Relaxed structures from a DFT study of interstitial H near the interface of pseudomorphic Si0.75Ge0.25 on Si(001)

They can include metastable forms and reference structures, such as a clean host or a free molecule. Learned potentials proposed many of the starting structures, and made any amorphous part.

A periodic cell (Ge30HSi210, net moment 1 μB), relaxed in r2SCAN:
241
Lattice="12.174 0 0 0 12.174 0 0 0 32.9198" pbc="T T T"
Si 7.915 0.596 0.689
Si 11.563 1.85 0.694
Si 3.038 3.029 0.712
Si 6.68 4.283 0.691
Ge 10.343 5.472 0.715
Si 1.829 6.681 0.71
Si 5.469 7.922 0.707
Ge 9.121 9.131 0.715
Ge 0.628 10.306 0.692
Si 4.269 11.562 0.716
Ge 0.011 0.021 2.089
Si 3.658 1.212 2.082
Ge 7.308 2.44 2.084
Si 10.967 3.63 2.106
Si 2.406 4.847 2.062
Si 6.104 6.105 2.056
Si 9.749 7.305 2.12
Si 1.229 8.477 2.109
Si 4.856 9.735 2.088
Si 8.472 10.975 2.088
Ge 4.247 5.493 3.439
Si 7.909 6.706 3.438
Si 1.861 0.606 3.468
Si 5.468 1.794 3.461
Si 9.161 3.026 3.476
Si 0.601 4.271 3.46
Si 11.579 7.891 3.476
Si 3.038 9.132 3.467
Si 6.669 10.349 3.461
Ge 10.305 11.563 3.497
Si 6.085 -0.001 4.839
Si 3.609 7.315 4.842
Si 7.293 8.513 4.791
Si 10.97 9.705 4.83
Si 2.462 10.969 4.826
Si 9.718 1.239 4.892
Ge 1.207 2.43 4.869
Ge 4.866 3.622 4.875
Ge 8.529 4.874 4.853
Si 0.002 6.073 4.856
Si 7.885 0.636 6.221
Si 10.379 5.46 6.25
Si 1.819 6.679 6.225
Ge 5.477 7.881 6.204
Ge 9.132 9.076 6.203
Ge 0.616 10.363 6.223
Si 4.258 11.61 6.201
Si 11.531 1.82 6.268
Si 3.027 3.045 6.282
Si 6.703 4.249 6.26
Si 12.168 0.023 7.642
Si 3.651 1.22 7.618
Si 7.298 2.435 7.617
Si 10.952 3.644 7.636
Si 2.425 4.872 7.622
Si 6.077 6.049 7.622
Si 9.718 7.243 7.617
Si 1.204 8.494 7.583
Ge 4.877 9.781 7.598
Ge 8.534 10.971 7.611
Si 1.828 0.625 8.988
Si 5.471 1.85 8.977
Si 9.118 3.026 8.993
Si 0.608 4.259 8.996
Si 4.258 5.442 8.984
Si 7.901 6.642 8.973
Ge 11.549 7.91 9.001
Ge 3.002 9.139 8.998
Si 6.706 10.35 8.998
Si 10.369 11.57 9.021
Ge 6.11 0.022 10.372
Si 9.721 1.208 10.364
Si 1.246 2.448 10.357
Si 4.862 3.642 10.376
Si 8.48 4.835 10.354
Si 0.018 6.067 10.378
Ge 3.654 7.264 10.404
Ge 7.312 8.498 10.37
Si 10.944 9.757 10.409
Si 2.372 10.981 10.371
Ge 11.578 1.795 11.738
Ge 10.315 5.5 11.731
Si 7.94 0.622 11.786
Si 3.041 3.054 11.751
Si 6.68 4.247 11.754
Si 1.802 6.664 11.783
Si 5.498 7.867 11.784
Si 9.128 9.155 11.778
Si 0.6 10.337 11.764
Ge 4.216 11.573 11.757
Si 3.608 1.241 13.135
Si 7.311 2.442 13.132
Si 2.442 4.86 13.145
Si 9.695 7.329 13.134
Si 1.228 8.513 13.113
Ge 10.95 3.653 13.174
Si 6.092 6.059 13.151
Ge 4.879 9.704 13.169
Si 8.515 10.968 13.155
Si 12.167 12.132 13.151
Si 1.815 0.584 14.49
Ge 5.46 1.816 14.536
Si 9.085 3.066 14.537
Si 0.642 4.253 14.519
Si 4.261 5.477 14.518
Si 7.905 6.694 14.519
Ge 11.547 7.94 14.504
Si 3.019 9.088 14.524
Si 10.341 11.548 14.515
Si 6.714 10.352 14.557
Si 2.398 10.93 15.833
Ge 9.703 1.212 15.906
Ge 1.223 2.413 15.914
Si 4.87 3.683 15.914
Si 8.511 4.884 15.905
Ge 0.017 6.07 15.923
Si 3.655 7.29 15.902
Si 7.313 8.512 15.896
Si 10.932 9.762 15.918
Si 6.055 12.136 15.938
Si 0.603 10.357 17.248
Si 7.861 0.582 17.309
Si 11.547 1.824 17.31
Si 3.071 3.074 17.29
Si 6.698 4.266 17.276
Si 10.326 5.464 17.29
Si 1.858 6.705 17.302
Si 5.494 7.894 17.254
Si 9.123 9.122 17.273
Si 4.121 11.511 17.369
H 2.858 11.061 18.29
Si 0.017 -0.001 18.641
Si 7.307 2.439 18.644
Si 6.094 6.084 18.643
Si 9.746 7.304 18.64
Si 1.237 8.543 18.631
Si 3.67 1.275 18.665
Si 10.953 3.654 18.657
Si 2.443 4.879 18.66
Si 4.917 9.685 18.662
Si 8.53 10.944 18.651
Si 1.84 0.63 20.004
Si 5.499 1.839 20.022
Si 9.131 3.039 20.011
Si 0.611 4.265 20.01
Si 4.272 5.48 20.015
Si 7.92 6.697 20.005
Si 11.581 7.918 19.992
Si 3.067 9.121 20.008
Si 6.72 10.336 20.02
Si 10.363 11.562 20
Si 9.743 1.21 21.366
Si 1.213 2.439 21.375
Si 4.876 3.658 21.381
Si 8.523 4.869 21.368
Si 0.006 6.093 21.364
Si 3.652 7.299 21.379
Si 7.313 8.511 21.381
Si 10.965 9.736 21.363
Si 2.452 10.962 21.354
Si 6.093 12.17 21.368
Si 7.919 0.602 22.728
Si 11.563 1.827 22.732
Si 3.043 3.046 22.731
Si 6.702 4.263 22.737
Si 10.352 5.479 22.724
Si 1.828 6.691 22.735
Si 5.481 7.909 22.735
Si 9.142 9.126 22.732
Si 0.621 10.35 22.716
Si 4.266 11.566 22.729
Si 3.655 1.218 24.088
Si 7.31 2.43 24.089
Si 10.957 3.653 24.09
Si 2.435 4.867 24.095
Si 6.092 6.087 24.097
Si 9.746 7.3 24.092
Si 1.222 8.525 24.086
Si 4.875 9.739 24.089
Si 8.528 10.953 24.091
Si 0.005 12.171 24.085
Si 1.829 0.609 25.448
Si 5.482 1.824 25.448
Si 3.047 9.131 25.448
Si 10.354 11.564 25.45
Si 9.133 3.041 25.451
Si 0.609 4.259 25.453
Si 4.263 5.476 25.452
Si 7.92 6.693 25.454
Si 11.571 7.913 25.45
Si 6.7 10.345 25.45
Si 9.744 1.216 26.813
Si 1.219 2.433 26.812
Si 4.872 3.648 26.809
Si 8.522 4.864 26.814
Si 0.002 6.086 26.813
Si 3.654 7.304 26.808
Si 7.31 8.52 26.811
Si 10.96 9.738 26.812
Si 2.438 10.957 26.808
Si 6.088 12.171 26.809
Si 7.913 0.606 28.17
Si 11.569 1.826 28.175
Si 3.047 3.042 28.171
Si 6.694 4.255 28.173
Si 10.348 5.473 28.172
Si 1.83 6.696 28.17
Si 5.481 7.908 28.166
Si 9.133 9.131 28.173
Si 0.614 10.347 28.169
Si 4.261 11.564 28.172
Si 3.654 1.218 29.535
Si 7.301 2.428 29.535
Si 10.958 3.651 29.54
Si 2.438 4.87 29.53
Si 6.08 6.082 29.53
Si 9.735 7.299 29.528
Si 1.222 8.522 29.531
Si 4.874 9.733 29.524
Si 8.522 10.957 29.534
Si 0.006 12.172 29.531
Si 1.829 0.606 30.895
Si 5.476 1.824 30.903
Si 9.126 3.037 30.894
Si 0.617 4.262 30.893
Si 4.257 5.477 30.9
Si 7.904 6.694 30.885
Si 11.565 7.905 30.88
Si 3.055 9.123 30.89
Si 6.692 10.347 30.89
Si 10.353 11.57 30.888
Si 8.495 4.863 32.24
Si 0.019 6.094 32.247
Si 7.276 8.512 32.244
Si 10.953 9.732 32.223
Si 2.473 10.957 32.242
Si 9.743 1.215 32.261
Si 1.22 2.434 32.256
Si 4.857 3.65 32.265
Si 3.65 7.301 32.268
Si 6.086 12.168 32.26

A periodic cell (Ge30HSi210, net moment 1 μB), relaxed in r2SCAN:
241
Lattice="12.174 0 0 0 12.174 0 0 0 32.9198" pbc="T T T"
Si 7.916 0.595 0.691
Si 11.565 1.85 0.696
Si 3.039 3.028 0.714
Si 6.681 4.283 0.693
Ge 10.344 5.472 0.716
Si 1.83 6.681 0.711
Si 5.47 7.922 0.709
Ge 9.122 9.131 0.716
Ge 0.629 10.306 0.694
Si 4.27 11.561 0.718
Ge 0.013 0.022 2.089
Si 3.659 1.212 2.082
Ge 7.31 2.441 2.084
Si 10.968 3.631 2.106
Si 2.407 4.848 2.063
Si 6.105 6.106 2.057
Si 9.751 7.307 2.12
Si 1.23 8.478 2.109
Si 4.857 9.736 2.089
Si 8.474 10.976 2.089
Ge 4.247 5.498 3.438
Si 7.91 6.711 3.437
Si 1.862 0.611 3.468
Si 5.468 1.798 3.461
Si 9.161 3.031 3.476
Si 0.6 4.277 3.459
Si 11.579 7.896 3.475
Si 3.039 9.137 3.466
Si 6.671 10.355 3.46
Ge 10.306 11.569 3.497
Si 6.087 0.005 4.838
Si 3.611 7.321 4.839
Si 7.295 8.52 4.789
Si 10.972 9.712 4.828
Si 2.464 10.975 4.824
Si 9.719 1.246 4.892
Ge 1.206 2.437 4.865
Ge 4.867 3.628 4.873
Ge 8.53 4.881 4.851
Si 0.002 6.08 4.854
Si 7.885 0.645 6.221
Si 10.378 5.471 6.247
Si 1.819 6.69 6.221
Ge 5.478 7.892 6.199
Ge 9.133 9.086 6.2
Ge 0.617 10.373 6.221
Si 4.258 11.62 6.198
Si 11.531 1.831 6.267
Si 3.024 3.057 6.277
Si 6.703 4.259 6.257
Si 12.169 0.034 7.639
Si 3.648 1.233 7.61
Si 7.298 2.446 7.614
Si 10.953 3.658 7.633
Si 2.425 4.886 7.617
Si 6.079 6.063 7.615
Si 9.719 7.255 7.615
Si 1.205 8.505 7.58
Ge 4.879 9.791 7.594
Ge 8.535 10.981 7.609
Si 1.829 0.64 8.984
Si 5.465 1.867 8.967
Si 9.12 3.042 8.989
Si 0.608 4.277 8.993
Si 4.259 5.461 8.976
Si 7.9 6.657 8.97
Ge 11.551 7.923 8.998
Ge 3.002 9.153 8.994
Si 6.706 10.362 8.994
Si 10.37 11.584 9.018
Si 1.248 2.466 10.348
Ge 6.1 0.039 10.356
Si 9.724 1.224 10.357
Si 4.866 3.666 10.364
Si 8.483 4.854 10.351
Si 0.021 6.085 10.379
Ge 3.655 7.28 10.399
Ge 7.308 8.511 10.371
Si 10.945 9.77 10.403
Si 2.373 10.996 10.366
Ge 11.583 1.813 11.731
Si 3.045 3.083 11.734
Si 6.681 4.27 11.746
Ge 10.317 5.518 11.73
Si 7.927 0.648 11.759
Si 1.805 6.684 11.783
Si 5.491 7.884 11.788
Si 9.129 9.17 11.77
Si 0.6 10.355 11.758
Ge 4.215 11.589 11.754
Si 3.618 1.275 13.113
Si 7.314 2.465 13.116
Si 2.445 4.879 13.142
Si 9.693 7.346 13.135
Si 1.232 8.536 13.112
Si 8.493 10.993 13.115
Si 0.001 12.151 13.145
Ge 10.953 3.669 13.172
Si 6.09 6.074 13.152
Ge 4.87 9.721 13.177
Si 1.832 0.621 14.47
Ge 5.472 1.837 14.516
Si 9.085 3.085 14.527
Si 0.645 4.275 14.517
Si 4.26 5.484 14.524
Si 7.902 6.711 14.521
Ge 11.555 7.957 14.501
Si 3.007 9.107 14.545
Si 6.722 10.366 14.542
Si 10.311 11.592 14.465
Si 10.875 9.805 15.847
Si 2.461 11 15.829
Ge 9.707 1.235 15.898
Ge 1.228 2.432 15.909
Si 4.871 3.681 15.917
Si 8.506 4.898 15.901
Ge 0.011 6.085 15.927
Si 3.66 7.301 15.907
Si 7.312 8.531 15.898
Si 6.076 12.157 15.915
Si 0.489 10.696 17.014
Si 7.873 0.601 17.295
Si 11.539 1.876 17.298
Si 3.088 3.016 17.293
Si 6.697 4.272 17.275
Si 10.316 5.483 17.288
Si 1.893 6.61 17.298
Si 5.49 7.907 17.264
Si 9.125 9.143 17.278
Si 4.251 11.54 17.271
H 0.91 9.424 17.938
Si 3.671 1.187 18.643
Si 7.296 2.439 18.641
Si 6.094 6.086 18.644
Si 9.74 7.315 18.636
Si 4.871 9.719 18.632
Si 8.507 10.954 18.647
Si 12.146 0.076 18.658
Si 10.937 3.681 18.66
Si 2.463 4.809 18.668
Si 1.342 8.188 18.903
Si 1.837 0.595 20.002
Si 5.484 1.812 20.011
Si 9.122 3.034 20.012
Si 0.61 4.245 20.014
Si 4.279 5.464 20.02
Si 7.92 6.692 20.007
Si 6.69 10.331 20.009
Si 10.342 11.548 20.003
Si 11.536 7.85 20.068
Si 3.114 9.102 20.077
Si 9.739 1.202 21.368
Si 1.218 2.416 21.37
Si 4.878 3.636 21.377
Si 8.522 4.86 21.373
Si 12.169 6.04 21.411
Si 3.689 7.27 21.414
Si 7.309 8.509 21.376
Si 10.965 9.73 21.37
Si 2.436 10.947 21.375
Si 6.091 12.16 21.37
Si 7.918 0.588 22.733
Si 11.566 1.805 22.731
Si 3.045 3.031 22.73
Si 6.703 4.244 22.738
Si 1.833 6.678 22.743
Si 9.138 9.115 22.732
Si 0.614 10.332 22.735
Si 4.266 11.554 22.733
Si 10.34 5.44 22.758
Si 5.509 7.887 22.764
Si 3.655 1.205 24.093
Si 7.312 2.415 24.094
Si 10.956 3.619 24.11
Si 2.439 4.852 24.1
Si 6.107 6.061 24.115
Si 9.745 7.286 24.096
Si 1.223 8.506 24.099
Si 4.877 9.726 24.095
Si 8.528 10.939 24.096
Si 0.002 12.158 24.095
Si 1.829 0.597 25.453
Si 5.482 1.811 25.452
Si 9.131 3.016 25.466
Si 0.611 4.244 25.459
Si 4.267 5.461 25.458
Si 7.929 6.676 25.468
Si 11.569 7.898 25.456
Si 3.049 9.12 25.454
Si 6.701 10.334 25.456
Si 10.352 11.55 25.458
Si 9.742 1.197 26.827
Si 1.222 2.422 26.819
Si 4.875 3.635 26.816
Si 8.53 4.847 26.824
Si 0.003 6.072 26.817
Si 3.656 7.292 26.811
Si 7.31 8.507 26.816
Si 10.961 9.724 26.817
Si 2.439 10.946 26.813
Si 6.089 12.16 26.815
Si 7.911 0.593 28.181
Si 11.57 1.816 28.181
Si 3.05 3.032 28.176
Si 6.697 4.245 28.178
Si 10.353 5.46 28.18
Si 1.831 6.686 28.172
Si 5.482 7.899 28.17
Si 9.133 9.12 28.178
Si 0.614 10.337 28.173
Si 4.262 11.556 28.176
Si 3.656 1.209 29.54
Si 7.303 2.42 29.541
Si 10.962 3.64 29.547
Si 2.441 4.862 29.533
Si 6.082 6.073 29.533
Si 9.737 7.289 29.531
Si 1.224 8.514 29.533
Si 4.875 9.725 29.528
Si 8.523 10.946 29.541
Si 0.008 12.163 29.535
Si 1.83 0.601 30.899
Si 5.477 1.819 30.907
Si 9.127 3.031 30.898
Si 0.62 4.256 30.898
Si 4.259 5.472 30.902
Si 7.905 6.688 30.888
Si 11.566 7.9 30.882
Si 3.055 9.118 30.893
Si 6.692 10.34 30.894
Si 10.353 11.564 30.891
Si 8.497 4.859 32.242
Si 0.021 6.09 32.249
Si 7.277 8.507 32.247
Si 10.955 9.728 32.225
Si 2.474 10.953 32.245
Si 9.745 1.211 32.264
Si 1.223 2.43 32.259
Si 4.859 3.647 32.267
Si 3.651 7.297 32.269
Si 6.088 12.163 32.263

A periodic cell (Ge30HSi210, charge +1), relaxed in r2SCAN:
241
Lattice="12.174 0 0 0 12.174 0 0 0 32.9198" pbc="T T T"
Si 7.922 0.598 0.694
Si 11.571 1.852 0.699
Si 3.045 3.031 0.716
Si 6.688 4.285 0.696
Ge 10.351 5.474 0.721
Si 1.836 6.683 0.715
Si 5.477 7.924 0.712
Ge 9.129 9.133 0.72
Ge 0.636 10.308 0.697
Si 4.277 11.564 0.721
Ge 0.02 0.024 2.092
Si 3.667 1.214 2.085
Ge 7.318 2.442 2.087
Si 10.976 3.631 2.109
Si 2.415 4.848 2.066
Si 6.113 6.107 2.06
Si 9.758 7.308 2.123
Si 1.238 8.479 2.112
Si 4.865 9.736 2.092
Si 8.481 10.976 2.092
Ge 4.257 5.493 3.441
Si 7.919 6.707 3.44
Si 1.871 0.606 3.47
Si 5.478 1.794 3.463
Si 9.171 3.026 3.478
Si 0.612 4.271 3.462
Si 11.589 7.891 3.478
Si 3.048 9.132 3.469
Si 6.679 10.349 3.463
Ge 10.315 11.564 3.498
Si 6.096 -0.001 4.84
Si 3.621 7.315 4.842
Si 7.304 8.513 4.792
Si 10.982 9.706 4.83
Si 2.474 10.97 4.826
Si 9.729 1.24 4.893
Ge 1.219 2.43 4.869
Ge 4.878 3.623 4.876
Ge 8.541 4.874 4.853
Si 0.014 6.073 4.856
Si 7.896 0.634 6.22
Si 10.392 5.458 6.247
Si 1.832 6.677 6.223
Ge 5.489 7.878 6.203
Ge 9.144 9.075 6.201
Ge 0.628 10.362 6.222
Si 4.27 11.609 6.2
Si 11.544 1.819 6.267
Si 3.04 3.043 6.28
Si 6.716 4.247 6.259
Si 0.008 0.021 7.639
Si 3.665 1.219 7.616
Si 7.311 2.433 7.615
Si 10.967 3.643 7.633
Si 2.439 4.871 7.619
Si 6.09 6.047 7.62
Si 9.733 7.242 7.612
Si 1.218 8.493 7.58
Ge 4.892 9.779 7.595
Ge 8.547 10.97 7.609
Si 1.843 0.623 8.984
Si 5.486 1.848 8.975
Si 9.134 3.021 8.988
Si 0.623 4.257 8.993
Si 4.272 5.436 8.982
Si 7.918 6.64 8.966
Ge 11.564 7.907 8.996
Ge 3.017 9.136 8.993
Si 6.72 10.348 8.995
Si 10.384 11.567 9.017
Si 8.493 4.831 10.343
Ge 6.127 0.02 10.369
Si 9.739 1.203 10.36
Si 1.263 2.446 10.352
Si 4.876 3.638 10.376
Si 0.034 6.066 10.373
Ge 3.671 7.26 10.396
Ge 7.33 8.495 10.362
Si 10.961 9.752 10.401
Si 2.39 10.978 10.364
Ge 11.597 1.791 11.732
Si 6.698 4.247 11.746
Ge 10.329 5.49 11.718
Si 7.959 0.621 11.78
Si 3.054 3.047 11.751
Si 1.821 6.658 11.776
Si 5.518 7.857 11.773
Si 9.147 9.153 11.77
Si 0.618 10.332 11.754
Ge 4.231 11.572 11.752
Si 3.623 1.234 13.139
Si 7.33 2.445 13.12
Si 2.457 4.855 13.142
Si 6.106 6.053 13.148
Si 9.695 7.315 13.116
Si 1.253 8.511 13.101
Ge 4.914 9.7 13.15
Si 8.536 10.965 13.146
Si 0.02 12.127 13.142
Ge 10.963 3.647 13.166
Si 1.829 0.568 14.5
Ge 5.484 1.824 14.519
Si 9.1 3.068 14.529
Si 0.654 4.242 14.51
Si 4.277 5.463 14.515
Si 7.913 6.694 14.52
Ge 11.565 7.9 14.469
Si 3.06 9.065 14.503
Si 6.741 10.353 14.546
Si 10.366 11.56 14.5
Si 2.508 10.923 15.829
Ge 9.711 1.212 15.905
Ge 1.252 2.409 15.914
Si 4.885 3.672 15.915
Si 8.517 4.883 15.903
Ge 0.026 6.052 15.921
Si 3.679 7.277 15.897
Si 7.32 8.517 15.897
Si 10.904 9.726 15.861
Si 6.089 12.148 15.916
Si 0.716 10.042 17.037
Si 7.875 0.602 17.304
Si 11.535 1.908 17.286
Si 3.091 3.045 17.296
Si 6.703 4.274 17.277
Si 10.322 5.486 17.287
Si 1.887 6.652 17.288
Si 5.495 7.909 17.262
Si 9.127 9.127 17.285
Si 4.266 11.542 17.278
H 0.39 11.292 17.962
Si 3.672 1.21 18.637
Si 7.298 2.446 18.647
Si 6.095 6.093 18.643
Si 9.736 7.311 18.648
Si 4.884 9.725 18.637
Si 8.509 10.956 18.643
Si 10.937 3.699 18.678
Si 2.462 4.846 18.669
Si 1.256 8.45 18.666
Si 12.076 0.308 18.89
Si 5.484 1.827 20.017
Si 9.116 3.052 20.022
Si 0.615 4.279 20.019
Si 4.278 5.485 20.02
Si 7.913 6.703 20.013
Si 11.562 7.914 20.006
Si 3.064 9.141 20.011
Si 6.696 10.343 20.016
Si 1.882 0.661 20.076
Si 10.286 11.564 20.071
Si 6.092 0.001 21.375
Si 9.718 1.245 21.41
Si 1.225 2.48 21.416
Si 4.877 3.657 21.38
Si 8.52 4.88 21.381
Si 0.007 6.101 21.383
Si 3.658 7.311 21.379
Si 7.307 8.523 21.38
Si 10.97 9.735 21.387
Si 2.438 10.955 21.386
Si 6.699 4.266 22.744
Si 10.351 5.484 22.737
Si 1.833 6.708 22.742
Si 5.482 7.919 22.741
Si 9.133 9.131 22.74
Si 0.614 10.355 22.748
Si 4.268 11.571 22.74
Si 7.899 0.612 22.759
Si 11.566 1.835 22.752
Si 3.061 3.068 22.76
Si 0.003 0.007 24.107
Si 3.656 1.224 24.102
Si 7.303 2.444 24.111
Si 10.959 3.664 24.107
Si 2.441 4.889 24.113
Si 6.089 6.092 24.102
Si 9.744 7.306 24.102
Si 1.223 8.528 24.106
Si 4.875 9.744 24.101
Si 8.528 10.958 24.105
Si 1.831 0.617 25.463
Si 5.479 1.83 25.466
Si 9.133 3.047 25.465
Si 0.613 4.27 25.465
Si 4.268 5.489 25.468
Si 7.918 6.697 25.461
Si 11.569 7.917 25.463
Si 3.05 9.139 25.462
Si 6.7 10.349 25.462
Si 10.352 11.57 25.466
Si 6.091 0.002 26.822
Si 9.744 1.223 26.826
Si 1.222 2.443 26.823
Si 4.872 3.657 26.823
Si 8.523 4.871 26.824
Si 0.003 6.093 26.826
Si 3.658 7.314 26.823
Si 7.311 8.523 26.821
Si 10.962 9.743 26.824
Si 2.441 10.964 26.821
Si 7.915 0.611 28.182
Si 11.572 1.832 28.184
Si 3.049 3.049 28.183
Si 6.697 4.26 28.183
Si 10.35 5.478 28.182
Si 1.833 6.702 28.181
Si 5.486 7.914 28.178
Si 9.136 9.134 28.182
Si 0.617 10.352 28.18
Si 4.265 11.569 28.183
Si 0.011 0.004 29.539
Si 3.658 1.223 29.544
Si 7.305 2.433 29.544
Si 10.962 3.656 29.548
Si 2.442 4.876 29.54
Si 6.085 6.086 29.539
Si 9.739 7.303 29.537
Si 1.227 8.528 29.541
Si 4.879 9.739 29.535
Si 8.527 10.961 29.543
Si 1.835 0.61 30.903
Si 5.481 1.828 30.911
Si 9.131 3.04 30.902
Si 0.621 4.266 30.901
Si 4.262 5.481 30.908
Si 7.909 6.697 30.893
Si 11.57 7.909 30.888
Si 3.06 9.127 30.899
Si 6.698 10.351 30.898
Si 10.358 11.573 30.895
Si 8.502 4.867 32.247
Si 10.96 9.736 32.23
Si 2.479 10.961 32.249
Si 9.749 1.218 32.267
Si 1.226 2.438 32.262
Si 4.864 3.654 32.271
Si 0.025 6.098 32.254
Si 3.656 7.305 32.274
Si 7.282 8.516 32.251
Si 6.093 12.171 32.267
